Relaxed structures from a DFT study of Al on Si's site in a stack of amorphous SiO2 between Mo(110) electrodes with 1.8 more O per nm²

They can include metastable forms and reference structures, such as a clean host or a free molecule. Learned potentials proposed many of the starting structures, and made any amorphous part.

A periodic cell (AlMo80O88Si41), relaxed in r2SCAN:
210
Lattice="10.3305 0 0 -0.961 10.8722 0 0.6395 -0.0669 28.3016" pbc="T T T"
Mo 0.258 2.47 0.005
Mo 8.017 3.121 0.044
Mo 5.135 6.455 0.028
Mo -0.442 10.704 0.045
Mo 8.178 0.489 0.121
Mo 2.979 1.731 0.098
Mo 5.34 3.795 0.055
Mo 2.792 4.306 0.056
Mo 7.76 5.899 0.089
Mo 2.474 7.215 0.065
Mo -0.069 7.799 0.079
Mo 7.386 8.569 0.05
Mo 2.117 9.883 0.152
Mo 4.404 0.009 2.171
Mo 9.389 1.401 2.215
Mo 6.747 2.115 2.232
Mo 4.161 2.743 2.239
Mo 1.469 3.439 2.217
Mo 9.162 4.122 2.226
Mo 6.532 4.804 2.221
Mo 3.894 5.481 2.191
Mo 8.925 6.822 2.194
Mo 6.252 7.534 2.183
Mo 3.649 8.185 2.233
Mo 0.999 8.886 2.236
Mo 8.701 9.54 2.181
Mo 6.033 10.271 2.187
Mo 1.693 0.741 2.268
Mo 1.234 6.146 2.252
Mo 8.207 0.392 4.439
Mo 7.981 3.099 4.444
Mo 7.724 5.823 4.44
Mo 5.072 6.499 4.442
Mo 2.45 7.174 4.449
Mo 7.48 8.544 4.426
Mo 4.845 9.215 4.439
Mo 5.573 1.063 4.451
Mo 2.921 1.726 4.453
Mo 0.264 2.443 4.481
Mo 5.325 3.782 4.469
Mo 2.688 4.448 4.452
Mo 0.037 5.153 4.473
Mo -0.201 7.862 4.452
Mo 2.204 9.898 4.461
Mo -0.453 10.595 4.46
Mo 4.38 0.033 6.64
Mo 6.292 7.532 6.632
Mo 1.693 0.743 6.711
Mo 9.392 1.413 6.73
Mo 6.751 2.078 6.721
Mo 4.104 2.758 6.716
Mo 1.466 3.439 6.687
Mo 9.148 4.135 6.709
Mo 6.515 4.777 6.656
Mo 3.853 5.494 6.682
Mo 1.232 6.148 6.721
Mo 8.905 6.864 6.678
Mo 3.644 8.179 6.69
Mo 1.023 8.883 6.651
Mo 8.696 9.572 6.703
Mo 6.049 10.22 6.672
Mo 5.626 1.024 8.825
Mo 2.98 1.647 8.788
Mo -0.018 5.101 8.821
Mo 7.711 5.909 8.8
Mo 5.154 6.468 8.762
Mo 4.854 9.302 8.78
Mo 2.211 9.927 8.796
Mo 8.258 0.441 8.864
Mo 0.18 2.543 8.939
Mo 7.858 3.119 8.915
Mo 5.235 3.928 8.93
Mo 2.498 7.27 8.94
Mo -0.233 7.895 8.86
Mo -0.403 10.415 8.884
Mo 2.602 4.361 8.971
Mo 7.371 8.589 8.984
O 1.855 2.721 10.035
O 9.346 6.295 10.306
O 9.83 0.697 10.359
O 4.133 6.941 10.54
O 6.373 3.085 10.554
Si 1.207 8.68 10.84
Si 4.256 5.329 10.927
O 7.066 8.411 10.886
O 2.671 4.992 11.31
O 1.827 9.86 11.775
Si 9.781 6.502 11.904
O 0.635 7.614 11.94
Si 9.802 0.555 12.013
Si 6.487 3.824 12.027
O 8.075 4.305 12.214
O 5.274 4.901 12.157
O 0.218 5.131 12.375
Si 7.616 8.551 12.4
O 8.477 9.927 12.441
O 0.923 0.838 12.574
O 8.832 1.703 12.577
Si 1.768 4.682 12.64
O 8.536 7.21 12.685
O 1.968 3.133 13.006
O 4.094 9.943 12.992
Si 2.494 10.101 13.245
O 6.663 2.827 13.325
Si 8.314 3.045 13.318
O 6.445 8.737 13.484
Si 1.777 1.661 13.657
O 3.111 0.749 13.766
O 2.375 5.557 13.822
Si 5.112 9.382 14.142
O 1.997 8.99 14.313
O 9.212 3.405 14.6
O 4.369 8.2 14.942
O 0.994 1.887 15.061
O 5.38 10.682 15.068
Si 2.368 5.317 15.431
O 5.31 2.348 15.537
Si 2.855 8.315 15.567
Si 0.091 3.097 15.705
O 1.047 4.418 15.834
O 3.734 4.526 15.777
O 2.313 6.827 15.99
Si 6.176 1.062 16.066
O 7.691 1.546 16.352
Si 4.909 3.639 16.445
O 6.276 4.497 16.767
O 2.847 9.295 16.794
O 9.791 2.655 17.141
O 5.213 6.813 17.327
O 5.52 0.692 17.491
O 0.233 9.792 17.635
Si 8.651 1.565 17.65
Si 6.388 5.733 17.816
O 9.259 0.113 17.922
O 4.357 3.098 17.855
O 7.942 6.185 18.037
Al 1.888 10.058 18.006
O 3.066 0.88 18.349
Si 4.471 1.578 18.413
Si 9.369 10.011 18.635
Si 4.455 6.678 18.795
O 2.893 6.222 18.915
O 8.66 8.569 18.924
O 7.797 1.875 19.023
O 0.169 6.6 19.102
Si 8.902 6.991 19.115
O 5.579 5.534 19.26
O 4.726 8.063 19.535
O 2.239 9.318 19.51
O 5.241 1.663 19.849
Si 1.579 6.31 19.903
Si 6.761 1.178 20.091
O 5.81 10.422 20.13
O 9.797 10.689 20.082
O 8.328 6.626 20.588
O 1.381 4.89 20.692
Si 5.17 9.053 20.708
Si 2.308 8.939 21.023
O 1.941 7.344 21.098
O 6.364 8.317 21.533
O 7.179 1.655 21.585
O 3.822 9.248 21.616
Si -0.191 10.51 21.647
Si 7.35 7.054 21.773
O 1.167 9.681 21.917
Si 1.248 4.353 22.193
O 6.482 5.779 22.219
O 8.805 9.803 22.279
O 10.259 3.407 22.36
O 0.989 1.014 22.494
O 2.509 3.381 22.625
Si 7.434 1.554 23.146
O 8.222 7.428 23.098
Si 10.363 2.053 23.261
O 4.891 4.189 23.293
O 1.203 5.566 23.291
O 8.98 1.246 23.483
Si 5.764 5.496 23.609
Si 8.375 8.954 23.566
O 7.233 3.009 23.8
Si 3.546 3.53 23.844
O 6.48 0.504 23.942
O 4.829 6.703 24.108
O 7.047 9.355 24.426
O 9.65 9.053 24.581
O 3.968 2.242 24.749
O 0.497 2.569 24.753
Si 1.753 5.649 24.818
O 4.339 9.127 24.769
O 2.931 4.551 24.941
O 6.808 5.255 24.863
Si 5.663 10.076 24.893
O 2.433 7.132 25.089
Si 7.235 3.743 25.207
Si 4.017 7.588 25.166
O 0.478 5.098 25.749
O 8.65 3.582 26.01
Si 10.37 3.469 26.051
Si 9.758 8.989 26.147
O 6.069 3.082 26.166
Si 4.502 2.368 26.3
O 5.73 10.455 26.493
O 4.592 7.433 26.735
O 0.9 9.278 26.796
O 9.275 7.574 26.853
O 8.819 10.082 26.961
O 2.492 5.575 27.248
Mo 5.496 9.11 28.144
Mo 6.173 0.878 28.215
Mo 0.779 5.09 28.265

A periodic cell (AlMo80O88Si41), relaxed in r2SCAN:
210
Lattice="10.3305 0 0 -0.961 10.8722 0 0.6395 -0.0669 28.3016" pbc="T T T"
Mo 0.259 2.47 0.005
Mo 8.018 3.123 0.042
Mo 5.135 6.455 0.03
Mo -0.44 10.703 0.043
Mo 8.179 0.489 0.122
Mo 2.981 1.731 0.098
Mo 5.341 3.796 0.054
Mo 2.794 4.306 0.055
Mo 7.762 5.901 0.089
Mo 2.473 7.216 0.067
Mo -0.067 7.804 0.078
Mo 7.385 8.572 0.05
Mo 2.118 9.886 0.152
Mo 4.405 0.011 2.171
Mo 9.391 1.403 2.214
Mo 6.749 2.117 2.233
Mo 4.162 2.744 2.239
Mo 1.47 3.441 2.217
Mo 9.164 4.123 2.225
Mo 6.535 4.805 2.22
Mo 3.896 5.482 2.191
Mo 8.927 6.824 2.193
Mo 6.253 7.535 2.184
Mo 3.65 8.186 2.234
Mo 1 8.889 2.236
Mo 8.702 9.542 2.181
Mo 6.034 10.273 2.187
Mo 1.694 0.742 2.268
Mo 1.235 6.147 2.252
Mo 8.21 0.394 4.439
Mo 7.983 3.1 4.443
Mo 7.726 5.825 4.44
Mo 5.074 6.501 4.442
Mo 2.451 7.175 4.449
Mo 7.482 8.546 4.426
Mo 4.846 9.217 4.44
Mo 5.575 1.065 4.451
Mo 2.924 1.727 4.454
Mo 0.266 2.444 4.481
Mo 5.327 3.784 4.468
Mo 2.69 4.45 4.452
Mo 0.038 5.155 4.471
Mo -0.199 7.865 4.452
Mo 2.206 9.9 4.462
Mo -0.451 10.597 4.461
Mo 4.382 0.035 6.641
Mo 6.294 7.534 6.632
Mo 1.695 0.745 6.713
Mo 9.394 1.416 6.729
Mo 6.753 2.08 6.722
Mo 4.107 2.76 6.716
Mo 1.469 3.44 6.687
Mo 9.15 4.137 6.708
Mo 6.517 4.779 6.655
Mo 3.855 5.496 6.681
Mo 1.233 6.15 6.721
Mo 8.907 6.866 6.677
Mo 3.646 8.181 6.689
Mo 1.026 8.884 6.651
Mo 8.698 9.575 6.704
Mo 6.051 10.223 6.673
Mo 5.631 1.029 8.83
Mo 2.983 1.649 8.788
Mo -0.017 5.102 8.82
Mo 7.713 5.909 8.8
Mo 5.156 6.471 8.761
Mo 4.857 9.304 8.78
Mo 2.214 9.927 8.798
Mo 8.262 0.441 8.865
Mo 0.182 2.546 8.938
Mo 7.862 3.123 8.914
Mo 5.236 3.93 8.927
Mo 2.501 7.271 8.939
Mo -0.233 7.896 8.86
Mo -0.4 10.416 8.882
Mo 2.607 4.364 8.97
Mo 7.375 8.592 8.986
O 1.858 2.724 10.034
O 9.348 6.296 10.305
O 9.831 0.699 10.359
O 4.141 6.945 10.541
O 6.364 3.07 10.55
Si 1.213 8.681 10.838
Si 4.26 5.332 10.925
O 7.074 8.416 10.887
O 2.674 5 11.31
O 1.825 9.861 11.779
Si 9.786 6.501 11.902
O 0.641 7.611 11.935
Si 9.808 0.553 12.013
Si 6.487 3.814 12.021
O 8.08 4.286 12.198
O 5.279 4.899 12.152
O 0.22 5.129 12.372
Si 7.627 8.552 12.4
O 8.503 9.92 12.438
O 0.928 0.86 12.563
O 8.821 1.682 12.586
Si 1.773 4.689 12.641
O 8.54 7.206 12.684
O 1.987 3.143 13.011
O 4.098 9.943 12.989
Si 2.499 10.102 13.246
O 6.661 2.827 13.326
Si 8.313 3.036 13.313
O 6.455 8.748 13.482
Si 1.785 1.669 13.653
O 3.114 0.75 13.766
O 2.372 5.572 13.821
Si 5.118 9.386 14.14
O 2.005 8.99 14.313
O 9.214 3.404 14.591
O 4.378 8.204 14.943
O 1 1.893 15.057
O 5.378 10.686 15.068
Si 2.368 5.325 15.429
O 5.303 2.347 15.535
Si 2.864 8.319 15.568
Si 0.093 3.101 15.699
O 1.044 4.426 15.828
O 3.732 4.527 15.769
O 2.321 6.833 15.995
Si 6.174 1.066 16.066
O 7.689 1.554 16.349
Si 4.899 3.636 16.444
O 6.268 4.488 16.773
O 2.856 9.306 16.791
O 9.794 2.655 17.133
O 5.204 6.803 17.333
O 5.521 0.698 17.493
Si 8.654 1.565 17.643
O 0.238 9.802 17.627
O 4.334 3.091 17.849
Si 6.38 5.724 17.822
O 9.259 0.11 17.906
O 7.935 6.176 18.042
Al 1.893 10.051 18.011
O 3.08 0.861 18.394
Si 4.475 1.58 18.423
Si 9.369 10.01 18.623
Si 4.448 6.668 18.802
O 2.887 6.214 18.927
O 8.661 8.566 18.905
O 7.81 1.871 19.022
O 0.163 6.595 19.109
Si 8.897 6.99 19.113
O 5.571 5.522 19.265
O 4.727 8.053 19.539
O 2.222 9.271 19.5
O 5.258 1.686 19.851
Si 1.571 6.303 19.912
Si 6.771 1.178 20.09
O 5.795 10.422 20.12
O 9.787 10.683 20.075
O 8.319 6.638 20.587
O 1.37 4.882 20.698
Si 5.162 9.054 20.706
Si 2.297 8.926 21.022
O 1.933 7.331 21.115
O 6.355 8.326 21.54
O 7.204 1.638 21.584
O 3.81 9.248 21.609
Si -0.2 10.509 21.64
Si 7.341 7.061 21.774
O 1.159 9.681 21.908
Si 1.24 4.349 22.201
O 6.475 5.785 22.217
O 8.798 9.804 22.279
O 10.251 3.405 22.372
O 0.98 1.012 22.489
O 2.502 3.378 22.63
Si 7.437 1.548 23.149
O 8.217 7.429 23.098
Si 10.363 2.049 23.269
O 4.886 4.192 23.291
O 1.198 5.563 23.298
O 8.98 1.245 23.507
Si 5.76 5.497 23.609
Si 8.371 8.955 23.567
O 7.226 3.007 23.793
Si 3.544 3.53 23.846
O 6.477 0.501 23.939
O 4.829 6.704 24.113
O 7.044 9.353 24.43
O 9.647 9.052 24.58
O 3.969 2.243 24.75
O 0.506 2.565 24.758
Si 1.753 5.649 24.823
O 4.334 9.128 24.772
O 2.932 4.551 24.944
O 6.807 5.253 24.858
Si 5.66 10.076 24.894
O 2.43 7.133 25.091
Si 7.235 3.74 25.2
Si 4.015 7.589 25.17
O 0.479 5.096 25.755
O 8.651 3.579 26.001
Si 10.37 3.466 26.053
Si 9.756 8.988 26.146
O 6.072 3.081 26.164
Si 4.505 2.368 26.3
O 5.728 10.456 26.493
O 4.592 7.437 26.737
O 0.899 9.276 26.793
O 9.273 7.574 26.853
O 8.819 10.083 26.96
O 2.493 5.576 27.248
Mo 5.498 9.112 28.144
Mo 6.174 0.88 28.215
Mo 0.78 5.09 28.264

A periodic cell (AlMo80O88Si41), relaxed in r2SCAN:
210
Lattice="10.3305 0 0 -0.961 10.8722 0 0.6395 -0.0669 28.3016" pbc="T T T"
Mo 0.26 2.47 0.007
Mo 8.02 3.122 0.042
Mo 5.137 6.457 0.03
Mo 7.384 8.573 0.048
Mo -0.44 10.702 0.041
Mo 8.178 0.488 0.122
Mo 2.98 1.734 0.097
Mo 5.344 3.795 0.053
Mo 2.798 4.307 0.057
Mo 7.765 5.901 0.09
Mo 2.472 7.214 0.067
Mo -0.068 7.802 0.077
Mo 2.121 9.888 0.155
Mo 4.406 0.01 2.171
Mo 9.392 1.403 2.214
Mo 6.75 2.117 2.233
Mo 4.163 2.744 2.24
Mo 1.471 3.441 2.218
Mo 9.165 4.123 2.226
Mo 6.536 4.805 2.22
Mo 3.897 5.482 2.192
Mo 8.929 6.824 2.194
Mo 6.255 7.534 2.185
Mo 3.652 8.187 2.232
Mo 1.001 8.889 2.236
Mo 8.703 9.541 2.182
Mo 6.036 10.272 2.19
Mo 1.696 0.741 2.269
Mo 1.237 6.148 2.252
Mo 8.21 0.394 4.44
Mo 7.984 3.1 4.445
Mo 7.727 5.825 4.441
Mo 5.075 6.502 4.442
Mo 2.452 7.176 4.45
Mo 7.483 8.545 4.427
Mo 4.847 9.217 4.44
Mo 5.576 1.065 4.453
Mo 2.924 1.727 4.453
Mo 0.267 2.445 4.481
Mo 5.328 3.784 4.47
Mo 2.691 4.451 4.453
Mo 0.039 5.155 4.473
Mo -0.198 7.864 4.452
Mo 2.207 9.9 4.463
Mo -0.451 10.597 4.461
Mo 4.384 0.036 6.641
Mo 6.295 7.534 6.633
Mo 1.696 0.746 6.712
Mo 9.395 1.415 6.732
Mo 6.754 2.08 6.722
Mo 4.107 2.761 6.716
Mo 1.469 3.441 6.689
Mo 9.151 4.138 6.71
Mo 6.519 4.779 6.657
Mo 3.856 5.496 6.683
Mo 1.235 6.15 6.722
Mo 8.908 6.867 6.68
Mo 3.647 8.181 6.691
Mo 1.026 8.885 6.652
Mo 8.699 9.575 6.705
Mo 6.052 10.222 6.674
Mo 5.63 1.028 8.828
Mo 2.983 1.649 8.789
Mo -0.016 5.103 8.823
Mo 7.714 5.911 8.802
Mo 5.157 6.47 8.763
Mo 4.856 9.303 8.782
Mo 2.215 9.93 8.795
Mo 8.262 0.443 8.866
Mo 0.184 2.546 8.941
Mo 7.861 3.121 8.918
Mo 5.238 3.93 8.93
Mo 2.502 7.273 8.943
Mo -0.23 7.897 8.861
Mo -0.399 10.417 8.886
Mo 2.607 4.364 8.971
Mo 7.374 8.59 8.988
O 1.86 2.724 10.035
O 9.35 6.295 10.309
O 9.831 0.695 10.361
O 4.138 6.944 10.543
O 6.372 3.075 10.553
Si 1.211 8.679 10.843
Si 4.259 5.331 10.929
O 7.07 8.417 10.89
O 2.674 4.996 11.315
O 1.83 9.861 11.777
Si 9.784 6.502 11.908
O 0.638 7.614 11.943
Si 9.806 0.554 12.016
Si 6.49 3.818 12.025
O 8.08 4.295 12.209
O 5.279 4.901 12.155
O 0.221 5.132 12.38
Si 7.621 8.553 12.405
O 8.491 9.924 12.444
O 0.926 0.849 12.572
O 8.827 1.692 12.584
Si 1.772 4.686 12.646
O 8.537 7.209 12.688
O 1.979 3.137 13.012
O 4.097 9.946 12.997
Si 2.497 10.101 13.247
O 6.663 2.828 13.329
Si 8.315 3.04 13.319
O 6.45 8.745 13.489
Si 1.783 1.665 13.658
O 3.113 0.748 13.77
O 2.375 5.564 13.828
Si 5.115 9.385 14.148
O 2.001 8.988 14.312
O 9.216 3.403 14.599
O 4.372 8.201 14.946
O 1.002 1.89 15.063
O 5.377 10.681 15.082
Si 2.368 5.322 15.437
O 5.296 2.344 15.543
Si 2.858 8.319 15.569
Si 0.095 3.098 15.705
O 1.046 4.422 15.837
O 3.733 4.528 15.782
O 2.315 6.832 15.998
Si 6.171 1.065 16.074
O 7.684 1.559 16.354
Si 4.897 3.632 16.456
O 6.269 4.477 16.79
O 2.849 9.31 16.788
O 9.797 2.65 17.139
O 5.209 6.797 17.323
O 5.521 0.698 17.503
Si 8.649 1.569 17.648
O 0.225 9.836 17.604
Si 6.386 5.724 17.825
O 9.236 0.107 17.919
O 4.327 3.087 17.858
O 7.942 6.177 18.039
Al 1.881 10.05 18.008
O 3.085 0.852 18.417
Si 4.476 1.577 18.436
Si 9.367 10.018 18.618
Si 4.452 6.678 18.793
O 2.894 6.213 18.923
O 8.679 8.564 18.899
O 7.809 1.887 19.025
O 0.171 6.59 19.112
Si 8.905 6.988 19.111
O 5.58 5.545 19.273
O 4.717 8.079 19.506
O 2.169 9.233 19.485
O 5.262 1.691 19.861
Si 1.581 6.299 19.912
Si 6.777 1.186 20.093
O 5.806 10.43 20.115
O 9.79 10.688 20.071
O 8.321 6.641 20.583
O 1.379 4.875 20.693
Si 5.159 9.062 20.686
Si 2.287 8.917 21.012
O 1.95 7.317 21.123
O 6.344 8.32 21.519
O 7.207 1.643 21.588
O 3.802 9.264 21.579
Si -0.201 10.505 21.637
Si 7.335 7.061 21.764
O 1.153 9.669 21.904
Si 1.248 4.343 22.196
O 6.472 5.784 22.21
O 8.793 9.804 22.273
O 10.258 3.398 22.368
O 0.984 1.005 22.491
O 2.51 3.373 22.628
O 8.204 7.433 23.092
Si 7.441 1.549 23.152
Si 10.367 2.045 23.269
O 4.893 4.188 23.294
O 1.203 5.556 23.294
O 8.983 1.24 23.507
Si 5.765 5.497 23.605
Si 8.367 8.957 23.563
O 7.235 3.007 23.797
Si 3.55 3.526 23.846
O 6.476 0.504 23.941
O 4.831 6.701 24.112
O 7.042 9.357 24.427
O 9.644 9.05 24.577
O 3.973 2.239 24.751
O 0.507 2.563 24.758
Si 1.756 5.645 24.819
O 4.334 9.127 24.766
O 2.935 4.548 24.942
O 6.816 5.258 24.852
Si 5.657 10.077 24.893
O 2.433 7.129 25.088
Si 7.24 3.745 25.201
Si 4.016 7.587 25.167
O 0.482 5.094 25.752
O 8.653 3.58 26.005
Si 10.373 3.465 26.053
Si 9.756 8.987 26.143
O 6.071 3.092 26.162
Si 4.511 2.367 26.3
O 5.724 10.454 26.493
O 4.591 7.438 26.736
O 0.898 9.274 26.791
O 9.272 7.573 26.852
O 8.821 10.083 26.959
O 2.496 5.573 27.248
Mo 5.506 9.107 28.141
Mo 6.174 0.879 28.218
Mo 0.783 5.091 28.264

A periodic cell (AlMo80O88Si41), relaxed in HSE06:
210
Lattice="10.3305 0 0 -0.961 10.8722 0 0.6395 -0.0669 28.3016" pbc="T T T"
Mo 0.245 2.46 0.035
Mo 2.989 1.748 0.132
Mo 8.023 3.111 0.071
Mo 5.343 3.782 0.096
Mo 2.779 4.306 0.109
Mo 7.764 5.898 0.117
Mo 5.126 6.454 0.078
Mo 2.463 7.19 0.099
Mo -0.055 7.798 0.126
Mo 7.372 8.564 0.087
Mo -0.435 10.668 0.071
Mo 8.177 0.458 0.157
Mo 2.113 9.877 0.214
Mo 9.383 1.385 2.21
Mo 6.742 2.099 2.239
Mo 1.459 3.425 2.22
Mo 9.155 4.102 2.231
Mo 6.532 4.785 2.231
Mo 3.892 5.468 2.198
Mo 8.919 6.801 2.199
Mo 6.245 7.514 2.193
Mo 3.642 8.166 2.246
Mo 0.993 8.87 2.245
Mo 8.695 9.527 2.193
Mo 6.035 10.259 2.207
Mo 3.442 10.86 2.169
Mo 1.678 0.728 2.274
Mo 4.163 2.728 2.252
Mo 1.232 6.125 2.264
Mo 8.202 0.377 4.426
Mo 5.575 1.051 4.447
Mo 2.919 1.709 4.436
Mo 7.985 3.084 4.434
Mo 2.685 4.435 4.443
Mo 7.723 5.804 4.431
Mo 5.067 6.488 4.442
Mo 2.446 7.16 4.437
Mo -0.205 7.848 4.444
Mo 7.479 8.527 4.423
Mo 4.838 9.2 4.425
Mo -0.458 10.584 4.446
Mo 0.256 2.436 4.472
Mo 5.321 3.771 4.451
Mo 0.033 5.144 4.463
Mo 2.199 9.887 4.456
Mo 4.374 0.022 6.609
Mo 6.519 4.757 6.639
Mo 3.848 5.478 6.644
Mo 6.28 7.51 6.588
Mo 1.016 8.874 6.619
Mo 1.684 0.734 6.678
Mo 9.392 1.406 6.701
Mo 6.735 2.066 6.685
Mo 4.089 2.744 6.685
Mo 1.465 3.428 6.661
Mo 9.139 4.122 6.695
Mo 1.228 6.133 6.698
Mo 8.898 6.852 6.661
Mo 3.639 8.168 6.666
Mo 8.689 9.559 6.684
Mo 6.055 10.194 6.661
Mo 5.589 0.974 8.725
Mo 2.961 1.637 8.729
Mo 7.711 5.948 8.732
Mo 5.137 6.448 8.703
Mo 4.839 9.268 8.717
Mo 2.177 9.9 8.723
Mo 8.237 0.5 8.805
Mo -0.024 5.101 8.78
Mo -0.234 7.9 8.814
Mo -0.41 10.403 8.836
Mo 0.19 2.555 8.874
Mo 7.861 3.032 8.897
Mo 5.227 3.936 8.896
Mo 2.626 4.345 8.927
Mo 2.499 7.267 8.88
Mo 7.368 8.529 8.971
O 1.856 2.732 9.961
O 9.344 6.297 10.247
O 9.806 0.673 10.307
O 6.467 3.252 10.505
O 4.106 6.94 10.461
O 7.089 8.503 10.844
Si 1.221 8.71 10.8
Si 4.255 5.339 10.881
O 2.68 4.979 11.274
Si 9.775 6.522 11.846
O 1.83 9.852 11.778
O 0.631 7.627 11.864
Si 9.785 0.6 11.965
Si 6.522 3.932 12.001
O 5.282 4.973 12.12
O 8.092 4.423 12.255
O 0.227 5.163 12.322
Si 7.609 8.601 12.377
O 0.912 0.84 12.527
O 8.872 1.813 12.49
O 8.41 10.006 12.456
Si 1.765 4.686 12.598
O 8.544 7.267 12.62
O 1.933 3.134 12.965
O 4.082 9.962 13.003
Si 2.482 10.107 13.247
O 6.681 2.88 13.254
Si 8.327 3.111 13.29
O 6.42 8.724 13.447
Si 1.75 1.665 13.619
O 3.081 0.755 13.749
O 2.372 5.542 13.79
Si 5.111 9.393 14.134
O 1.999 9.004 14.327
O 9.196 3.416 14.604
O 0.964 1.888 15.02
O 4.371 8.225 14.951
O 5.418 10.693 15.044
Si 2.375 5.301 15.397
O 5.384 2.367 15.509
Si 2.855 8.311 15.57
Si 0.084 3.096 15.694
O 3.746 4.51 15.725
O 1.058 4.404 15.813
O 2.327 6.809 15.954
Si 6.21 1.062 16.055
O 7.723 1.507 16.382
Si 4.936 3.652 16.402
O 6.275 4.545 16.73
O 2.829 9.251 16.823
O 9.8 2.653 17.137
O 5.211 6.848 17.354
O 5.509 0.689 17.451
Si 8.677 1.556 17.679
O 0.259 9.734 17.726
O 4.383 3.108 17.806
Si 6.378 5.751 17.808
O 9.316 0.125 17.972
O 7.931 6.197 18.045
Al 1.911 10.07 18.028
O 3.055 0.914 18.263
Si 4.468 1.589 18.363
Si 9.386 9.994 18.699
Si 4.451 6.674 18.814
O 2.885 6.235 18.925
O 7.803 1.858 19.044
O 8.652 8.563 18.97
O 0.153 6.58 19.119
Si 8.89 6.982 19.133
O 5.564 5.511 19.239
O 4.729 8.028 19.599
O 2.351 9.469 19.572
O 5.226 1.669 19.804
Si 1.572 6.324 19.912
Si 6.734 1.181 20.095
O 5.778 10.428 20.142
O 9.806 10.663 20.147
O 8.309 6.6 20.598
O 1.412 4.923 20.737
Si 5.176 9.052 20.738
O 1.909 7.407 21.06
Si 2.34 8.985 21.053
O 6.404 8.351 21.54
O 7.099 1.662 21.604
O 3.85 9.219 21.681
Si -0.163 10.515 21.709
Si 7.344 7.059 21.781
O 1.209 9.713 21.968
Si 1.277 4.373 22.231
O 6.435 5.815 22.228
O 10.286 3.433 22.381
O 8.855 9.797 22.363
O 1.002 1.033 22.531
O 2.529 3.394 22.66
O 8.221 7.41 23.104
Si 7.411 1.549 23.154
Si 10.358 2.073 23.27
O 4.902 4.198 23.34
O 1.234 5.575 23.339
O 8.97 1.269 23.425
Si 5.775 5.506 23.64
Si 8.383 8.92 23.609
O 7.209 2.977 23.859
Si 3.562 3.527 23.883
O 6.502 0.475 23.968
O 4.849 6.691 24.192
O 7.061 9.333 24.468
O 9.639 8.96 24.647
O 3.984 2.237 24.781
O 0.452 2.569 24.779
O 4.354 9.116 24.819
O 6.858 5.262 24.852
Si 1.769 5.637 24.872
Si 5.68 10.062 24.933
O 2.936 4.53 24.987
O 2.451 7.117 25.147
Si 7.227 3.748 25.241
Si 4.027 7.585 25.226
O 0.484 5.088 25.791
Si 10.354 3.463 26.086
O 8.634 3.581 26.057
O 6.032 3.158 26.205
Si 9.738 8.927 26.208
Si 4.507 2.36 26.336
O 5.744 10.438 26.534
O 4.589 7.454 26.807
O 0.879 9.224 26.838
O 9.248 7.526 26.94
O 8.819 10.038 27.021
O 2.491 5.555 27.285
Mo 5.527 9.096 28.167
Mo 6.159 0.852 28.268
Mo 0.788 5.075 28.283
